Relaxed structures: P-3m1 TiSe2(0001) on Imma Zn2SnO4(101) [spinel (111)]

6 cells of TiSe2(0001) on 2 of Zn2SnO4(101), with [1-100] along [1-1-1]; the film is strained by +1.5% and −1.1% in the plane and +0.6% along its normal. The learned potential PET-MAD placed the film on the substrate, for up to three pairs of terminations. DFT then relaxed up to 6 Å on each side of the interface, with the rest of the substrate held and the rest of the film rigid, and the same atoms of each slab alone.

The interface (80 O, 24 Se, 20 Sn, 12 Ti and 40 Zn atoms), relaxed in r2SCAN+rVV10:
176
Lattice="-2.939 5.3651 0 -9.2958 -5.3651 0 0 0 50.4" pbc="T T F"
Zn -8.636 -0.339 7.61
Zn -8.955 -3.844 8.446
Zn -5.716 1.658 8.422
O -8.888 -1.935 8.528
O -10.181 0.592 8.502
O -7.394 0.719 8.492
O -4.175 0.649 8.631
O -5.74 3.475 8.614
O -1.223 0.619 8.668
O -2.545 3.327 8.703
O -5.854 -1.99 8.763
Zn -4.16 4.213 9.589
Sn -4.255 -1.083 9.704
Sn -2.668 1.545 9.707
Sn -10.418 -1.152 9.801
Sn -8.783 1.63 9.783
Zn -7.268 -1.124 9.949
O -8.858 -0.188 10.84
O -10.462 -2.86 10.949
O -2.789 -0.178 10.91
O -7.302 2.487 10.937
O -4.04 2.52 10.922
O -7.276 -2.903 10.967
O -11.836 -0.321 10.96
O -5.735 -0.325 10.979
Zn -8.883 -3.858 11.588
Zn -5.608 1.558 11.556
Zn -5.777 -1.985 12.24
Zn -2.704 3.379 12.202
Zn -8.966 -0.125 12.929
Zn -2.848 -0.125 12.929
O -8.915 -3.779 13.548
O -10.571 -1.108 13.538
O -7.317 -1.101 13.542
O -4.454 -1.108 13.538
O -5.736 1.586 13.548
O -8.874 1.756 13.538
O -2.757 1.756 13.538
O -4.139 4.264 13.542
Zn -10.49 -2.845 14.696
Sn -7.432 -2.845 14.696
Sn -11.96 -0.163 14.696
Sn -5.843 -0.163 14.696
Zn -7.312 2.52 14.696
Sn -4.253 2.52 14.696
O -5.949 -1.912 15.844
O -2.77 3.453 15.844
O -8.928 -2.082 15.855
O -10.485 0.775 15.851
O -7.231 0.782 15.855
O -4.368 0.775 15.851
O -1.114 0.782 15.855
O -5.75 3.283 15.855
Zn -8.837 -0.201 16.463
Zn -2.72 -0.201 16.463
Zn -9.027 -3.712 17.158
Zn -5.848 1.653 17.158
Zn -6.038 -1.859 17.853
Zn -2.86 3.506 17.853
O -10.508 -2.835 18.465
O -7.644 -2.842 18.461
O -8.927 -0.148 18.472
O -2.809 -0.148 18.472
O -12.065 0.022 18.461
O -5.947 0.022 18.461
O -7.329 2.53 18.465
O -4.466 2.523 18.461
Sn -9.033 -1.897 19.619
Zn -10.502 0.786 19.619
Sn -7.444 0.786 19.619
Zn -4.385 0.786 19.619
Sn -1.326 0.786 19.619
Sn -5.854 3.468 19.619
O -9.139 -3.646 20.767
O -10.421 -0.952 20.778
O -7.558 -0.959 20.774
O -4.304 -0.952 20.778
O -8.94 1.549 20.778
O -2.822 1.549 20.778
O -5.96 1.719 20.767
O -4.379 4.406 20.774
Zn -5.91 -1.935 21.386
Zn -2.731 3.43 21.386
Zn -9.039 -0.081 22.081
Zn -2.921 -0.081 22.081
Zn -9.229 -3.593 22.776
Zn -6.05 1.772 22.776
O -5.999 -1.882 23.395
O -9.137 -1.712 23.384
O -3.02 -1.712 23.384
O -10.52 0.796 23.388
O -7.656 0.789 23.384
O -4.402 0.796 23.388
O -1.538 0.789 23.384
O -2.821 3.483 23.395
Sn -10.634 -0.949 24.543
Zn -7.575 -0.949 24.543
Sn -4.516 -0.949 24.543
Sn -9.044 1.734 24.543
Sn -2.927 1.734 24.543
Zn -4.397 4.417 24.543
O -10.748 -2.693 25.697
O -7.494 -2.686 25.701
O -12.13 -0.185 25.701
O -6.013 -0.185 25.701
O -9.151 -0.015 25.691
O -3.033 -0.015 25.691
O -7.57 2.672 25.697
O -4.316 2.679 25.701
Zn -5.921 1.696 26.301
Zn -9.099 -3.668 26.385
Zn -6.157 -1.827 27
Zn -2.886 3.566 27.031
Zn -9.264 0.016 27.692
Zn -3.067 0.051 27.665
O -4.682 -0.918 28.248
O -6.235 -3.467 28.282
O -10.85 -0.947 28.336
O -7.601 -0.937 28.296
O -6.007 1.753 28.327
O -3.012 1.905 28.279
O -4.403 4.437 28.292
O -9.184 -3.616 28.38
Zn -4.672 -2.681 29.335
Sn -6.1 -0.043 29.41
Sn -4.483 2.703 29.415
Sn -9.289 -5.351 29.563
Zn -10.744 -2.667 29.649
Sn -7.697 -2.699 29.554
O -6.136 -1.761 30.492
O -7.773 -4.445 30.633
O -9.175 -1.885 30.64
O -7.475 0.939 30.616
O -1.45 0.927 30.615
O -4.687 0.964 30.642
O -6.025 3.443 30.614
O -3.057 3.592 30.554
Zn -9.109 -0.045 30.905
Zn -3.016 -0.024 30.935
Zn -6.205 1.872 31.709
Se -9.124 -3.602 33.661
Se -9.016 -0.024 33.719
Se -2.867 3.536 33.692
Se -5.985 -1.853 33.776
Se -2.938 -0.078 33.758
Se -5.924 1.718 33.973
Ti -8.086 -1.875 35.222
Ti -11.11 -0.041 35.171
Ti -1.851 1.775 35.209
Ti -4.788 3.583 35.335
Ti -4.943 -0.177 35.381
Ti -8.063 1.715 35.372
Se -10.114 -1.833 36.73
Se -7.157 -3.67 36.788
Se -7.036 -0.105 36.808
Se -0.865 -0.013 36.774
Se -3.871 1.718 36.78
Se -3.952 -1.897 36.854
Se -9.134 -3.673 39.839
Se -6.036 -1.885 39.839
Se -9.055 -0.097 39.839
Se -2.937 -0.097 39.839
Se -5.956 1.692 39.839
Se -2.857 3.48 39.839
Ti -8.081 -1.906 41.357
Ti -11.1 -0.118 41.357
Ti -4.983 -0.118 41.357
Ti -8.001 1.671 41.357
Ti -1.884 1.671 41.357
Ti -4.903 3.459 41.357
Se -7.106 -3.693 42.871
Se -10.125 -1.905 42.871
Se -4.007 -1.905 42.871
Se -7.026 -0.116 42.871
Se -0.909 -0.116 42.871
Se -3.928 1.672 42.871

The strained slab of P-3m1 TiSe2(0001) alone (24 Se and 12 Ti atoms), relaxed in r2SCAN+rVV10:
36
Lattice="-2.939 5.3651 0 -9.2958 -5.3651 0 0 0 22.4" pbc="T T F"
Se -9.108 -3.648 6.574
Se -6.01 -1.859 6.575
Se -9.028 -0.07 6.574
Se -2.912 -0.071 6.574
Se -5.93 1.718 6.575
Se -2.831 3.505 6.574
Ti -8.053 -1.858 8.095
Ti -11.075 -0.073 8.093
Ti -4.954 -0.069 8.095
Ti -7.977 1.717 8.095
Ti -1.855 1.718 8.092
Ti -4.878 3.504 8.094
Se -7.078 -3.664 9.608
Se -10.097 -1.876 9.607
Se -3.978 -1.875 9.608
Se -6.999 -0.088 9.608
Se -0.88 -0.087 9.607
Se -3.899 1.701 9.608
Se -9.125 -3.681 12.669
Se -6.027 -1.892 12.669
Se -9.045 -0.104 12.669
Se -2.928 -0.104 12.669
Se -5.947 1.684 12.669
Se -2.848 3.473 12.669
Ti -8.072 -1.913 14.187
Ti -11.091 -0.125 14.187
Ti -4.973 -0.125 14.187
Ti -7.992 1.664 14.187
Ti -1.875 1.664 14.187
Ti -4.894 3.452 14.187
Se -7.097 -3.7 15.702
Se -10.116 -1.912 15.702
Se -3.998 -1.912 15.702
Se -7.017 -0.124 15.702
Se -0.899 -0.124 15.702
Se -3.918 1.665 15.702
